Relaxed structures from a DFT study of an N vacancy near the interface of pseudomorphic Al0.25Ga0.75N on GaN(0001)

They can include metastable forms and reference structures, such as a clean host or a free molecule. Learned potentials proposed many of the starting structures, and made any amorphous part.

A periodic cell (Al20Ga140N159, charge -4, net moment 1 μB), relaxed in r2SCAN:
319
Lattice="12.7344 0 0 0 11.0283 0 0 0 25.7721" pbc="T T T"
N 3.164 1.834 0.666
N 6.351 1.834 0.702
N 9.54 1.832 0.654
N 12.718 1.833 0.697
N 1.575 4.589 0.705
N 4.76 4.589 0.713
N 7.949 4.586 0.705
N 11.13 4.585 0.696
N 3.17 7.348 0.708
N 6.355 7.34 0.668
N 9.54 7.344 0.709
N 12.722 7.346 0.656
N 1.58 10.102 0.705
N 4.758 10.1 0.719
N 7.948 10.099 0.701
N 11.131 10.105 0.703
Ga 1.58 0.916 1.33
Ga 4.757 0.918 1.329
Ga 7.95 0.914 1.319
Ga 11.123 0.917 1.327
Ga 3.168 3.665 1.334
Ga 6.356 3.668 1.338
Ga 9.54 3.661 1.328
Ga 12.719 3.668 1.337
Ga 1.573 6.43 1.33
Ga 4.767 6.43 1.336
Ga 7.944 6.426 1.332
Ga 11.137 6.426 1.327
Ga 3.169 9.184 1.348
Ga 6.357 9.177 1.329
Ga 9.539 9.185 1.335
Ga 12.721 9.179 1.329
N 1.586 0.917 3.286
N 4.766 0.918 3.286
N 7.955 0.917 3.28
N 11.135 0.917 3.284
N 3.176 3.671 3.289
N 6.361 3.674 3.292
N 9.546 3.67 3.284
N 12.728 3.672 3.29
N 1.584 6.431 3.286
N 4.77 6.432 3.29
N 7.951 6.43 3.288
N 11.14 6.429 3.283
N 3.176 9.186 3.298
N 6.361 9.184 3.286
N 9.546 9.187 3.29
N 12.728 9.184 3.285
Ga 3.177 1.835 3.93
Ga 6.362 1.834 3.923
Ga 9.544 1.834 3.927
Ga 12.728 1.834 3.926
Ga 1.586 4.593 3.927
Ga 4.769 4.592 3.927
Ga 7.954 4.592 3.925
Ga 11.136 4.592 3.925
Ga 3.177 7.348 3.931
Ga 6.362 7.35 3.931
Ga 9.546 7.349 3.923
Ga 12.729 7.349 3.93
Ga 1.584 10.107 3.928
Ga 4.771 10.107 3.926
Ga 7.953 10.107 3.922
Ga 11.137 10.107 3.924
N 0 1.839 5.88
N 3.183 1.839 5.884
N 6.366 1.838 5.879
N 9.55 1.839 5.881
N 1.592 4.597 5.882
N 4.773 4.596 5.882
N 7.958 4.596 5.88
N 11.142 4.597 5.88
N 0 7.353 5.883
N 3.182 7.352 5.885
N 6.365 7.353 5.884
N 9.55 7.352 5.878
N 1.591 10.11 5.882
N 4.774 10.11 5.881
N 7.957 10.11 5.878
N 11.142 10.11 5.879
Ga 1.592 0.919 6.523
Ga 4.776 0.919 6.522
Ga 7.958 0.919 6.519
Ga 11.143 0.919 6.52
Ga 0.001 3.678 6.521
Ga 3.184 3.677 6.524
Ga 6.366 3.676 6.521
Ga 9.55 3.678 6.52
Ga 1.592 6.434 6.526
Ga 4.775 6.434 6.526
Ga 7.959 6.435 6.521
Ga 11.142 6.435 6.521
Ga 0.001 9.191 6.522
Ga 3.184 9.191 6.525
Ga 6.366 9.192 6.522
Ga 9.55 9.191 6.519
N 1.602 0.922 8.476
N 4.783 0.922 8.476
N 7.965 0.923 8.473
N 11.152 0.922 8.473
N 0.009 3.681 8.476
N 3.191 3.68 8.479
N 6.372 3.68 8.476
N 9.557 3.683 8.473
N 1.6 6.437 8.48
N 4.782 6.437 8.48
N 7.965 6.44 8.474
N 11.149 6.44 8.474
N 0.01 9.193 8.475
N 3.191 9.194 8.483
N 6.373 9.194 8.476
N 9.556 9.193 8.474
Ga 0.011 1.842 9.112
Ga 3.193 1.842 9.119
Ga 6.374 1.841 9.116
Ga 9.558 1.843 9.108
Ga 1.602 4.6 9.122
Ga 4.782 4.6 9.123
Ga 7.963 4.603 9.112
Ga 11.151 4.603 9.111
Ga 0.007 7.356 9.118
Ga 3.191 7.355 9.124
Ga 6.373 7.358 9.12
Ga 9.556 7.356 9.118
Ga 1.599 10.114 9.121
Ga 4.784 10.115 9.123
Ga 7.964 10.113 9.115
Ga 11.15 10.11 9.111
N 0.021 1.846 11.063
N 3.2 1.845 11.071
N 6.378 1.844 11.067
N 9.566 1.848 11.056
N 1.608 4.604 11.077
N 4.784 4.604 11.078
N 7.964 4.61 11.062
N 11.158 4.611 11.062
N 0.012 7.36 11.07
N 3.195 7.357 11.08
N 6.376 7.363 11.071
N 9.559 7.357 11.073
N 1.602 10.118 11.077
N 4.789 10.119 11.077
N 7.966 10.117 11.066
N 11.156 10.109 11.061
Ga 1.61 0.928 11.72
Ga 4.792 0.928 11.725
Ga 7.973 0.927 11.706
Ga 11.164 0.921 11.689
Ga 0.011 3.684 11.703
Ga 3.198 3.681 11.723
Ga 6.38 3.681 11.709
Ga 9.561 3.695 11.689
Ga 1.601 6.441 11.721
Ga 4.79 6.441 11.725
Ga 7.966 6.443 11.72
Ga 11.154 6.445 11.718
Ga 0.011 9.196 11.718
Ga 3.198 9.199 11.712
Ga 6.381 9.199 11.726
Ga 9.559 9.2 11.707
N 11.153 0.933 13.628
N 8.02 0.954 13.648
N 0.015 3.686 13.647
N 6.386 3.68 13.649
N 9.566 3.678 13.627
N 9.562 9.206 13.648
N 1.65 0.946 13.676
N 4.772 0.946 13.678
N 3.203 3.648 13.68
N 1.575 6.459 13.68
N 4.825 6.46 13.683
N 7.94 6.466 13.675
N 11.187 6.468 13.674
N 0.018 9.162 13.675
N 3.202 9.198 13.657
N 6.387 9.171 13.679
Al 9.598 1.866 14.205
Ga 0.017 1.845 14.292
Al 3.214 1.844 14.291
Ga 6.411 1.839 14.325
Ga 1.608 4.6 14.297
Ga 4.802 4.598 14.307
Ga 7.974 4.604 14.294
Ga 11.153 4.607 14.292
Al 0.013 7.363 14.285
Ga 3.201 7.361 14.302
Al 6.385 7.371 14.293
Ga 9.56 7.373 14.303
Ga 1.609 10.118 14.299
Ga 4.796 10.121 14.309
Ga 7.979 10.145 14.325
Ga 11.153 10.121 14.292
N 9.705 1.928 16.023
N 3.217 1.843 16.178
N 0.045 1.883 16.241
N 7.941 4.585 16.242
N 11.202 4.611 16.241
N 0.014 7.368 16.175
N 6.381 7.369 16.18
N 11.121 10.102 16.241
N 6.416 1.87 16.256
N 1.58 4.586 16.251
N 4.829 4.581 16.257
N 3.197 7.395 16.255
N 9.558 7.407 16.253
N 1.638 10.098 16.253
N 4.759 10.099 16.256
N 8.006 10.134 16.256
Ga 11.149 0.947 16.833
Al 0.012 3.684 16.841
Ga 9.575 3.669 16.834
Ga 1.628 0.934 16.858
Ga 4.827 0.937 16.875
Ga 3.205 3.672 16.859
Al 6.394 3.653 16.879
Ga 1.595 6.446 16.855
Ga 4.803 6.443 16.864
Ga 7.962 6.441 16.861
Ga 11.154 6.456 16.859
Ga 0.003 9.2 16.857
Al 3.202 9.201 16.858
Ga 6.405 9.218 16.875
Al 9.539 9.223 16.877
Ga 8.164 1.037 17.027
N 12.733 3.675 18.731
N 3.177 9.192 18.747
N 1.623 0.942 18.813
N 4.733 0.937 18.82
N 11.11 0.937 18.787
N 3.174 3.638 18.815
N 9.548 3.636 18.788
N 6.34 3.67 18.757
N 7.918 6.439 18.816
N 11.175 6.444 18.813
N 1.554 6.453 18.812
N 4.8 6.453 18.818
N 6.36 9.143 18.82
N 9.534 9.167 18.756
N 12.728 9.153 18.812
Al 9.366 1.731 19.23
Al 3.191 1.834 19.412
Ga 12.709 1.838 19.397
Ga 1.578 4.588 19.406
Ga 4.785 4.578 19.415
Ga 7.936 4.556 19.396
Ga 11.128 4.572 19.398
Ga 3.182 7.363 19.41
Al 6.369 7.357 19.412
Ga 9.535 7.361 19.41
Al 12.723 7.353 19.407
Ga 1.589 10.109 19.405
Ga 4.783 10.114 19.414
Ga 11.094 10.109 19.393
Ga 6.503 1.711 19.469
Ga 7.917 10.289 19.467
N 9.486 1.801 21.212
N 3.151 1.83 21.305
N 6.346 7.333 21.306
N 12.718 7.342 21.298
N 12.703 1.866 21.362
N 1.538 4.567 21.369
N 4.779 4.576 21.381
N 7.9 4.564 21.368
N 11.155 4.554 21.362
N 3.164 7.386 21.373
N 9.541 7.365 21.376
N 1.605 10.083 21.369
N 4.72 10.079 21.383
N 11.088 10.073 21.364
N 6.299 1.887 21.483
N 7.968 10.028 21.481
Ga 7.916 0.895 21.944
Ga 11.077 0.917 21.917
Ga 9.516 3.622 21.918
Ga 1.566 0.917 21.961
Ga 4.734 0.913 21.989
Ga 3.165 3.658 21.969
Al 6.337 3.674 21.986
Al 12.711 3.662 21.959
Ga 1.568 6.429 21.964
Ga 4.762 6.429 21.969
Ga 7.938 6.42 21.963
Ga 11.131 6.413 21.959
Al 3.165 9.185 21.969
Ga 6.343 9.16 21.988
Al 9.534 9.164 21.982
Ga 12.71 9.178 21.959
N 1.603 0.931 23.924
N 7.976 0.93 23.933
N 11.081 0.932 23.9
N 3.164 3.626 23.931
N 9.532 3.617 23.901
N 6.347 3.686 23.885
N 12.719 3.666 23.855
N 1.54 6.444 23.925
N 4.79 6.447 23.932
N 7.909 6.446 23.929
N 11.165 6.437 23.922
N 12.719 9.14 23.922
N 3.161 9.181 23.865
N 9.55 9.17 23.881
N 4.705 0.922 23.954
N 6.335 9.132 23.953
Al 3.159 1.829 24.54
Ga 6.348 1.835 24.508
Al 9.527 1.825 24.522
Ga 12.705 1.83 24.51
Ga 1.568 4.583 24.523
Ga 4.759 4.588 24.533
Ga 7.946 4.583 24.52
Ga 11.124 4.575 24.509
Ga 3.166 7.349 24.526
Al 6.35 7.339 24.542
Ga 9.539 7.342 24.527
Al 12.717 7.343 24.529
Ga 1.576 10.099 24.522
Ga 4.749 10.095 24.538
Ga 7.947 10.095 24.506
Ga 11.125 10.104 24.517

A periodic cell (Al20Ga140N159, charge -4, net moment 1 μB), relaxed in r2SCAN:
319
Lattice="12.7344 0 0 0 11.0283 0 0 0 25.7721" pbc="T T T"
N 3.175 1.831 0.659
N 6.359 1.832 0.701
N 9.547 1.829 0.655
N 12.729 1.831 0.701
N 1.584 4.587 0.704
N 4.769 4.586 0.706
N 7.953 4.583 0.705
N 11.139 4.583 0.703
N 3.178 7.347 0.706
N 6.362 7.338 0.669
N 9.547 7.339 0.714
N 12.73 7.344 0.659
N 1.589 10.101 0.705
N 4.765 10.101 0.714
N 7.956 10.097 0.7
N 11.141 10.101 0.71
Ga 1.59 0.915 1.329
Ga 4.765 0.917 1.328
Ga 7.958 0.911 1.319
Ga 11.131 0.915 1.328
Ga 3.177 3.662 1.329
Ga 6.362 3.666 1.339
Ga 9.545 3.659 1.326
Ga 12.729 3.666 1.339
Ga 1.582 6.428 1.33
Ga 4.774 6.427 1.333
Ga 7.95 6.423 1.334
Ga 11.145 6.424 1.331
Ga 3.178 9.183 1.345
Ga 6.364 9.176 1.325
Ga 9.545 9.182 1.336
Ga 12.731 9.176 1.331
N 1.59 0.916 3.285
N 4.769 0.917 3.286
N 7.957 0.916 3.28
N 11.138 0.916 3.285
N 3.18 3.67 3.286
N 6.363 3.672 3.292
N 9.548 3.669 3.284
N 12.732 3.671 3.292
N 1.587 6.43 3.286
N 4.773 6.43 3.288
N 7.954 6.429 3.289
N 11.143 6.429 3.287
N 3.179 9.186 3.296
N 6.364 9.184 3.284
N 9.548 9.186 3.291
N 12.732 9.183 3.287
Ga 3.18 1.835 3.93
Ga 6.365 1.833 3.923
Ga 9.546 1.833 3.927
Ga 12.731 1.833 3.926
Ga 1.589 4.592 3.926
Ga 4.771 4.591 3.926
Ga 7.957 4.591 3.926
Ga 11.138 4.591 3.926
Ga 3.18 7.347 3.929
Ga 6.364 7.349 3.929
Ga 9.549 7.348 3.925
Ga 12.732 7.348 3.931
Ga 1.587 10.106 3.928
Ga 4.774 10.106 3.925
Ga 7.955 10.106 3.922
Ga 11.14 10.106 3.924
N 3.18 1.839 5.883
N 6.364 1.839 5.879
N 9.548 1.839 5.881
N 12.732 1.839 5.881
N 1.589 4.597 5.881
N 4.771 4.597 5.881
N 7.956 4.596 5.881
N 11.14 4.596 5.881
N 3.18 7.353 5.883
N 6.364 7.353 5.883
N 9.549 7.353 5.88
N 12.732 7.353 5.885
N 1.589 10.111 5.882
N 4.772 10.11 5.88
N 7.956 10.11 5.878
N 11.14 10.11 5.88
Ga 1.589 0.92 6.523
Ga 4.773 0.92 6.521
Ga 7.956 0.92 6.52
Ga 11.14 0.919 6.521
Ga 3.181 3.678 6.523
Ga 6.364 3.677 6.52
Ga 9.548 3.678 6.52
Ga 12.732 3.678 6.522
Ga 1.59 6.434 6.525
Ga 4.773 6.435 6.523
Ga 7.957 6.435 6.521
Ga 11.139 6.435 6.523
Ga 3.181 9.192 6.524
Ga 6.365 9.192 6.521
Ga 9.548 9.191 6.52
Ga 12.732 9.192 6.523
N 1.592 0.923 8.476
N 4.775 0.924 8.475
N 7.958 0.924 8.473
N 11.144 0.923 8.475
N 0.001 3.682 8.478
N 3.183 3.682 8.477
N 6.366 3.683 8.476
N 9.552 3.683 8.473
N 1.593 6.438 8.48
N 4.775 6.44 8.478
N 7.959 6.442 8.475
N 11.143 6.44 8.477
N 0.001 9.195 8.477
N 3.184 9.195 8.481
N 6.367 9.196 8.474
N 9.551 9.195 8.476
Ga 0.001 1.843 9.116
Ga 3.183 1.844 9.115
Ga 6.366 1.843 9.114
Ga 9.551 1.844 9.111
Ga 1.593 4.602 9.121
Ga 4.773 4.604 9.118
Ga 7.96 4.604 9.112
Ga 11.142 4.603 9.116
Ga 0 7.358 9.119
Ga 3.184 7.357 9.122
Ga 6.367 7.36 9.118
Ga 9.55 7.358 9.12
Ga 1.591 10.115 9.121
Ga 4.777 10.115 9.119
Ga 7.958 10.115 9.116
Ga 11.143 10.114 9.117
N 0.003 1.846 11.069
N 3.182 1.85 11.065
N 6.364 1.848 11.066
N 9.552 1.849 11.059
N 1.593 4.607 11.076
N 4.769 4.612 11.072
N 7.96 4.612 11.062
N 11.143 4.609 11.068
N 0.001 7.362 11.071
N 3.183 7.361 11.078
N 6.367 7.367 11.069
N 9.55 7.361 11.075
N 1.59 10.12 11.076
N 4.779 10.118 11.072
N 7.957 10.12 11.067
N 11.145 10.116 11.07
Ga 1.594 0.931 11.718
Ga 4.772 0.928 11.712
Ga 7.959 0.93 11.708
Ga 11.144 0.927 11.705
Ga 3.184 3.685 11.717
Ga 6.367 3.691 11.695
Ga 9.549 3.69 11.703
Ga 12.733 3.686 11.706
Ga 1.591 6.445 11.721
Ga 4.78 6.449 11.722
Ga 7.956 6.447 11.719
Ga 11.144 6.445 11.719
Ga 0 9.198 11.72
Ga 3.187 9.202 11.711
Ga 6.372 9.203 11.726
Ga 9.547 9.204 11.712
N 6.368 3.703 13.631
N 9.55 3.664 13.649
N 1.626 0.949 13.675
N 4.74 0.945 13.66
N 11.12 0.943 13.652
N 7.992 0.959 13.652
N -0.001 3.688 13.651
N 3.186 3.653 13.674
N 1.564 6.463 13.68
N 4.813 6.474 13.679
N 7.927 6.47 13.673
N 11.176 6.464 13.675
N 0.006 9.164 13.677
N 3.19 9.205 13.656
N 6.378 9.178 13.68
N 9.548 9.21 13.653
Al 9.557 1.857 14.25
Al 3.19 1.849 14.284
Ga 12.732 1.847 14.295
Ga 6.367 1.859 14.28
Ga 1.591 4.604 14.297
Ga 4.781 4.613 14.294
Ga 7.96 4.609 14.292
Ga 11.137 4.604 14.3
Al 0 7.363 14.287
Ga 3.188 7.369 14.301
Al 6.376 7.38 14.296
Ga 9.55 7.371 14.299
Ga 1.597 10.121 14.3
Ga 4.786 10.125 14.306
Ga 11.142 10.121 14.296
Ga 7.966 10.151 14.333
N 9.609 1.883 16.098
N 0.01 1.881 16.243
N 3.183 1.853 16.172
N 6.332 1.922 16.189
N 4.797 4.614 16.241
N 7.929 4.592 16.238
N 11.175 4.59 16.249
N 0.002 7.362 16.177
N 6.379 7.386 16.186
N 9.554 7.398 16.242
N 11.12 10.098 16.241
N 1.559 4.589 16.25
N 3.185 7.409 16.254
N 1.631 10.102 16.253
N 4.76 10.108 16.255
N 8.007 10.15 16.272
Ga 11.122 0.936 16.847
Al 6.359 3.696 16.846
Al 12.73 3.679 16.846
Ga 1.604 0.936 16.857
Ga 4.793 0.95 16.854
Ga 3.189 3.683 16.852
Ga 9.546 3.655 16.862
Ga 1.589 6.45 16.856
Ga 7.958 6.446 16.862
Ga 11.145 6.442 16.863
Ga 4.794 6.468 16.863
Ga 0 9.195 16.862
Al 3.202 9.213 16.858
Ga 6.413 9.235 16.897
Al 9.549 9.208 16.872
Ga 7.993 1.062 17.019
N 0.001 3.66 18.735
N 6.314 3.759 18.721
N 9.625 9.079 18.732
N 3.209 9.213 18.747
N 1.636 0.945 18.811
N 11.112 0.92 18.794
N 4.765 0.96 18.805
N 9.523 3.565 18.811
N 3.177 3.651 18.809
N 7.933 6.439 18.816
N 11.196 6.395 18.816
N 1.569 6.454 18.812
N 4.814 6.502 18.816
N 0.022 9.142 18.815
N 6.445 9.206 18.843
Al 9.346 1.615 19.343
Ga 6.519 1.845 19.323
Al 3.208 1.844 19.404
Ga 12.714 1.827 19.399
Ga 11.118 4.525 19.403
Ga 1.575 4.587 19.406
Ga 4.77 4.628 19.41
Ga 7.941 4.559 19.394
Ga 9.568 7.314 19.416
Al 12.732 7.337 19.407
Ga 3.191 7.384 19.41
Al 6.4 7.395 19.412
Ga 1.611 10.111 19.406
Ga 4.831 10.133 19.412
Ga 11.121 10.091 19.4
Ga 8.155 10.284 19.485
N 3.172 1.831 21.296
N 9.521 1.815 21.284
N 6.36 7.333 21.305
N 12.731 7.337 21.299
N 6.344 1.875 21.392
N 12.721 1.859 21.364
N 11.167 4.548 21.367
N 1.548 4.565 21.368
N 4.792 4.576 21.373
N 7.913 4.563 21.366
N 3.176 7.387 21.373
N 9.558 7.353 21.383
N 1.622 10.082 21.369
N 4.74 10.081 21.378
N 11.104 10.065 21.374
N 7.986 10.008 21.509
Ga 7.94 0.88 21.936
Ga 11.102 0.907 21.94
Ga 9.531 3.631 21.941
Ga 1.588 0.915 21.958
Ga 4.772 0.92 21.957
Ga 3.177 3.658 21.963
Al 6.355 3.659 21.961
Al 12.723 3.655 21.962
Ga 1.582 6.427 21.964
Ga 4.777 6.43 21.966
Ga 7.948 6.418 21.965
Ga 11.148 6.405 21.964
Al 3.184 9.189 21.967
Ga 6.359 9.157 21.988
Al 9.553 9.15 22
Ga 12.729 9.173 21.961
N 1.619 0.929 23.922
N 4.726 0.926 23.931
N 7.984 0.927 23.931
N 11.099 0.925 23.916
N 3.175 3.624 23.925
N 9.542 3.621 23.918
N 6.357 3.672 23.864
N 12.73 3.661 23.858
N 1.553 6.441 23.925
N 4.802 6.443 23.929
N 7.918 6.442 23.931
N 11.179 6.433 23.927
N 0.001 9.136 23.925
N 3.176 9.18 23.863
N 9.567 9.162 23.895
N 6.343 9.128 23.958
Al 3.176 1.826 24.53
Ga 6.362 1.83 24.509
Al 9.538 1.822 24.521
Ga 12.722 1.827 24.515
Ga 1.58 4.58 24.521
Ga 4.772 4.582 24.523
Ga 7.95 4.579 24.519
Ga 11.136 4.573 24.517
Ga 3.179 7.348 24.524
Al 6.359 7.337 24.543
Ga 9.55 7.333 24.532
Al 12.73 7.339 24.531
Ga 1.591 10.097 24.521
Ga 4.762 10.098 24.531
Ga 7.958 10.091 24.503
Ga 11.141 10.097 24.527

A periodic cell (Al20Ga140N159, charge -3), relaxed in r2SCAN:
319
Lattice="12.7344 0 0 0 11.0283 0 0 0 25.7721" pbc="T T T"
N 3.168 1.833 0.665
N 6.354 1.833 0.705
N 9.541 1.833 0.656
N 12.719 1.834 0.697
N 1.577 4.589 0.705
N 4.764 4.587 0.711
N 7.95 4.586 0.702
N 11.131 4.587 0.695
N 3.171 7.348 0.708
N 6.356 7.341 0.665
N 9.54 7.347 0.707
N 12.722 7.347 0.656
N 1.581 10.102 0.706
N 4.759 10.1 0.717
N 7.948 10.101 0.704
N 11.13 10.107 0.701
Ga 1.582 0.917 1.333
Ga 4.758 0.917 1.334
Ga 7.953 0.916 1.328
Ga 11.126 0.918 1.333
Ga 3.171 3.665 1.336
Ga 6.358 3.669 1.343
Ga 9.541 3.664 1.332
Ga 12.721 3.67 1.34
Ga 1.574 6.431 1.333
Ga 4.769 6.429 1.338
Ga 7.945 6.427 1.334
Ga 11.137 6.428 1.33
Ga 6.357 9.177 1.334
Ga 9.54 9.186 1.341
Ga 12.721 9.18 1.331
Ga 3.17 9.183 1.35
N 1.587 0.917 3.287
N 4.768 0.918 3.289
N 7.956 0.918 3.285
N 11.136 0.918 3.287
N 3.178 3.672 3.289
N 6.363 3.674 3.294
N 9.546 3.671 3.286
N 12.729 3.673 3.292
N 1.585 6.432 3.288
N 4.771 6.432 3.291
N 7.952 6.431 3.288
N 11.14 6.431 3.285
N 3.177 9.187 3.299
N 6.362 9.185 3.288
N 9.546 9.188 3.292
N 12.729 9.185 3.286
Ga 3.178 1.836 3.933
Ga 6.363 1.835 3.928
Ga 9.546 1.836 3.931
Ga 12.729 1.835 3.929
Ga 1.587 4.593 3.929
Ga 4.77 4.593 3.93
Ga 7.955 4.593 3.929
Ga 11.137 4.593 3.928
Ga 3.178 7.348 3.933
Ga 6.363 7.35 3.934
Ga 9.546 7.349 3.927
Ga 12.729 7.35 3.932
Ga 1.585 10.107 3.93
Ga 4.771 10.107 3.93
Ga 7.954 10.107 3.927
Ga 11.138 10.107 3.928
N 0.001 1.839 5.883
N 3.184 1.84 5.886
N 6.367 1.839 5.883
N 9.55 1.84 5.885
N 1.593 4.597 5.884
N 4.774 4.597 5.885
N 7.959 4.597 5.884
N 11.142 4.598 5.883
N 0 7.354 5.885
N 3.183 7.353 5.887
N 6.366 7.353 5.887
N 9.55 7.353 5.881
N 1.591 10.111 5.884
N 4.775 10.11 5.885
N 7.957 10.111 5.882
N 11.143 10.11 5.883
Ga 1.593 0.92 6.525
Ga 4.776 0.92 6.525
Ga 7.959 0.92 6.523
Ga 11.144 0.92 6.523
Ga 0.001 3.679 6.523
Ga 3.185 3.678 6.526
Ga 6.367 3.677 6.524
Ga 9.551 3.679 6.523
Ga 1.592 6.435 6.526
Ga 4.776 6.434 6.528
Ga 7.959 6.436 6.524
Ga 11.142 6.436 6.523
Ga 0.001 9.192 6.524
Ga 3.184 9.192 6.527
Ga 6.367 9.192 6.526
Ga 9.55 9.191 6.522
N 1.602 0.923 8.479
N 4.783 0.922 8.479
N 7.966 0.923 8.477
N 11.152 0.923 8.477
N 0.009 3.683 8.479
N 3.192 3.681 8.481
N 6.373 3.681 8.48
N 9.557 3.684 8.477
N 1.599 6.438 8.482
N 4.782 6.437 8.483
N 7.965 6.44 8.479
N 11.148 6.442 8.477
N 0.008 9.195 8.478
N 3.191 9.194 8.485
N 6.373 9.195 8.48
N 9.556 9.194 8.478
Ga 0.011 1.843 9.113
Ga 3.194 1.843 9.12
Ga 6.374 1.842 9.118
Ga 9.559 1.844 9.111
Ga 1.602 4.601 9.121
Ga 4.783 4.6 9.123
Ga 7.964 4.603 9.116
Ga 11.151 4.604 9.113
Ga 0.007 7.358 9.118
Ga 3.191 7.355 9.123
Ga 6.373 7.359 9.123
Ga 9.556 7.357 9.121
Ga 1.598 10.114 9.12
Ga 4.784 10.115 9.124
Ga 7.964 10.114 9.118
Ga 11.149 10.112 9.114
N 0.02 1.847 11.066
N 3.201 1.846 11.074
N 6.379 1.844 11.071
N 9.566 1.85 11.062
N 1.609 4.605 11.078
N 4.787 4.603 11.081
N 7.965 4.61 11.069
N 11.157 4.613 11.067
N 0.011 7.361 11.072
N 3.195 7.356 11.081
N 6.376 7.363 11.078
N 9.558 7.361 11.078
N 1.601 10.118 11.077
N 4.789 10.119 11.082
N 7.965 10.119 11.072
N 11.153 10.112 11.068
Ga 1.61 0.928 11.714
Ga 4.793 0.929 11.725
Ga 7.973 0.929 11.708
Ga 11.162 0.924 11.692
Ga 0.012 3.686 11.699
Ga 3.199 3.682 11.721
Ga 6.381 3.679 11.712
Ga 9.562 3.696 11.693
Ga 1.601 6.442 11.718
Ga 4.79 6.44 11.724
Ga 7.967 6.444 11.722
Ga 11.152 6.449 11.717
Ga 0.009 9.198 11.716
Ga 3.196 9.198 11.709
Ga 6.381 9.2 11.728
Ga 9.556 9.203 11.711
N 11.152 0.938 13.638
N 0.017 3.691 13.646
N 9.569 3.679 13.639
N 1.65 0.946 13.673
N 4.776 0.946 13.685
N 8.023 0.956 13.656
N 3.205 3.649 13.682
N 6.388 3.674 13.659
N 1.573 6.461 13.68
N 4.824 6.454 13.686
N 7.941 6.466 13.683
N 11.182 6.477 13.678
N 0.013 9.166 13.676
N 3.198 9.195 13.656
N 6.388 9.171 13.688
N 9.554 9.212 13.659
Al 9.597 1.868 14.212
Ga 0.023 1.85 14.281
Al 3.213 1.844 14.283
Ga 6.414 1.834 14.328
Ga 1.611 4.603 14.292
Ga 4.805 4.593 14.309
Ga 7.973 4.604 14.293
Ga 11.159 4.616 14.283
Al 0.012 7.367 14.281
Ga 3.2 7.357 14.297
Al 6.382 7.368 14.289
Ga 9.556 7.38 14.307
Ga 1.606 10.118 14.293
Ga 4.79 10.117 14.301
Ga 11.149 10.122 14.29
Ga 7.973 10.153 14.331
N 9.693 1.927 16.043
N 3.216 1.84 16.171
N 0.049 1.893 16.235
N 1.586 4.586 16.248
N 11.208 4.626 16.237
N 0.012 7.372 16.173
N 6.375 7.363 16.177
N 1.63 10.097 16.25
N 11.109 10.106 16.249
N 6.428 1.849 16.275
N 4.843 4.562 16.27
N 7.94 4.583 16.251
N 3.198 7.383 16.254
N 9.547 7.427 16.27
N 4.744 10.09 16.25
N 7.989 10.16 16.281
Ga 1.627 0.931 16.849
Ga 11.169 0.951 16.813
Al 0.018 3.694 16.836
Ga 9.588 3.695 16.814
Al 3.188 9.188 16.849
Ga 4.811 0.921 16.859
Al 6.405 3.63 16.884
Ga 3.206 3.665 16.854
Ga 1.591 6.444 16.851
Ga 4.8 6.427 16.86
Ga 7.955 6.443 16.857
Ga 11.15 6.474 16.853
Ga 6.382 9.206 16.862
Al 9.518 9.247 16.883
Ga 12.73 9.202 16.851
Ga 8.166 1.049 17.025
N -0.001 3.692 18.729
N 3.142 9.158 18.739
N 1.613 0.933 18.806
N 4.674 0.898 18.801
N 11.143 0.946 18.775
N 6.4 3.535 18.779
N 3.178 3.621 18.811
N 9.58 3.686 18.776
N 1.539 6.449 18.808
N 4.8 6.389 18.817
N 7.907 6.432 18.814
N 11.148 6.499 18.81
N 6.29 9.085 18.803
N 12.698 9.161 18.808
N 9.436 9.282 18.778
Al 9.536 1.845 19.221
Al 3.168 1.823 19.412
Ga 12.733 1.855 19.399
Ga 4.81 4.511 19.413
Ga 1.588 4.59 19.406
Ga 7.946 4.553 19.401
Ga 11.149 4.626 19.398
Ga 3.178 7.328 19.408
Al 6.344 7.317 19.413
Ga 9.498 7.411 19.408
Al 12.716 7.365 19.407
Ga 1.57 10.101 19.405
Ga 4.727 10.076 19.406
Ga 11.083 10.122 19.398
Ga 6.417 1.558 19.481
Ga 7.734 10.265 19.485
N 9.488 1.806 21.176
N 3.156 1.825 21.303
N 6.345 7.33 21.305
N 12.717 7.346 21.296
N 6.322 1.867 21.446
N 12.708 1.872 21.359
N 1.544 4.567 21.365
N 4.791 4.558 21.374
N 7.907 4.562 21.363
N 11.16 4.567 21.358
N 3.166 7.375 21.368
N 9.532 7.38 21.368
N 1.602 10.081 21.366
N 4.713 10.071 21.375
N 11.084 10.082 21.361
N 7.961 10.048 21.451
Ga 11.087 0.922 21.922
Ga 9.527 3.633 21.922
Ga 1.569 0.914 21.966
Ga 4.735 0.903 21.99
Ga 7.931 0.9 21.968
Ga 3.168 3.654 21.971
Al 6.348 3.662 21.976
Al 12.716 3.669 21.962
Ga 1.566 6.428 21.967
Ga 4.762 6.416 21.969
Ga 7.937 6.421 21.966
Ga 11.127 6.427 21.961
Al 3.159 9.176 21.97
Ga 6.333 9.156 21.991
Al 9.529 9.175 21.975
Ga 12.708 9.18 21.963
N 1.605 0.93 23.923
N 4.714 0.923 23.945
N 7.983 0.932 23.932
N 11.081 0.936 23.894
N 3.167 3.625 23.928
N 9.537 3.616 23.894
N 6.352 3.674 23.872
N 12.72 3.668 23.853
N 1.539 6.444 23.924
N 4.792 6.442 23.927
N 7.91 6.443 23.925
N 11.162 6.443 23.919
N 6.34 9.133 23.946
N 12.716 9.142 23.921
N 3.162 9.178 23.863
N 9.543 9.176 23.87
Al 3.162 1.828 24.541
Ga 6.351 1.834 24.52
Al 9.534 1.829 24.531
Ga 12.709 1.833 24.514
Ga 1.571 4.584 24.526
Ga 4.764 4.583 24.532
Ga 7.946 4.58 24.519
Ga 11.127 4.58 24.512
Ga 3.167 7.346 24.529
Al 6.351 7.337 24.542
Ga 9.537 7.346 24.528
Al 12.717 7.344 24.531
Ga 1.576 10.098 24.527
Ga 4.749 10.093 24.54
Ga 7.948 10.095 24.52
Ga 11.122 10.105 24.519
